Relaxed point defects in ZrNb5C5 (C2/m)

Each is one defect in a periodic cell, named by the atoms that it adds and removes. Nearby atoms may have rearranged, and its site needn't be the most stable one. Unless it was free, the lattice is the bulk crystal's, which may come from another functional.

Ge in place of one C atom (C29GeNb30Zr6), relaxed in r2SCAN:
66
Lattice="-3.0024 6.8044 -6.0075 -6.0047 0 -12.015 -10.0402 0 0.0092" pbc="T T T"
Nb -16.054 6.802 -17.058
C -11.077 6.792 -17.004
C -13.025 4.539 -15.975
Nb -12.955 6.786 -16.022
C -7.993 6.794 -15.974
Nb -15.022 4.523 -15.009
C -17.052 4.55 -14.052
Nb -12.091 4.556 -14.003
Nb -13.837 2.27 -13.022
C -9.006 2.27 -13.043
Nb -8.99 4.544 -12.967
C -13.968 4.553 -13.022
Ge -16.041 2.27 -12.004
Zr -11.021 2.27 -12.009
C -11.021 4.546 -12.009
Zr -16.041 4.709 -12.005
C -13.036 2.27 -10.975
Nb -8.205 2.27 -10.994
Nb -13.051 4.544 -11.05
C -8.075 4.553 -10.996
Nb -9.953 4.559 -10.015
C -4.99 4.551 -9.967
Nb -14.85 2.27 -9.889
C -10.066 2.27 -9.944
Nb -7.021 0.019 -9.009
Nb -11.994 2.269 -8.984
Nb -7.021 4.522 -9.009
C -9.017 0 -8.043
Nb -4.092 0.004 -8.002
C -14.017 2.271 -7.992
Nb -9.091 2.27 -7.987
C -9.017 4.54 -8.043
Nb -4.091 4.536 -8.002
C -14.049 6.795 -8.044
Nb -9.088 6.789 -7.996
Nb -10.97 0.016 -6.967
C -5.971 0.005 -7.02
C -10.976 2.27 -7.007
Nb -5.988 2.27 -6.956
Nb -10.97 4.524 -6.967
C -5.971 4.536 -7.02
C -10.966 6.792 -7.014
Nb -5.988 6.801 -6.96
C -13.038 0.04 -5.997
Zr -8.019 0.005 -6.002
Zr -13.039 2.27 -5.997
C -8.019 2.27 -6.002
C -13.038 4.5 -5.997
Zr -8.019 4.536 -6.002
Zr -13.039 6.636 -5.997
C -8.019 6.799 -6.002
C -10.067 0.005 -4.983
Nb -5.067 0.017 -5.036
Nb -10.05 2.27 -5.048
C -5.061 2.27 -4.996
C -10.067 4.535 -4.983
Nb -5.067 4.524 -5.037
Nb -11.946 0.002 -4
C -7.02 0.001 -3.96
Nb -6.944 2.27 -4.016
C -2.019 2.271 -4.01
Nb -11.946 4.539 -4
Nb -9.017 0.018 -2.995
Nb -4.04 2.27 -3.018
C -5.97 2.271 -2.059
Nb -1.187 2.27 -2.113
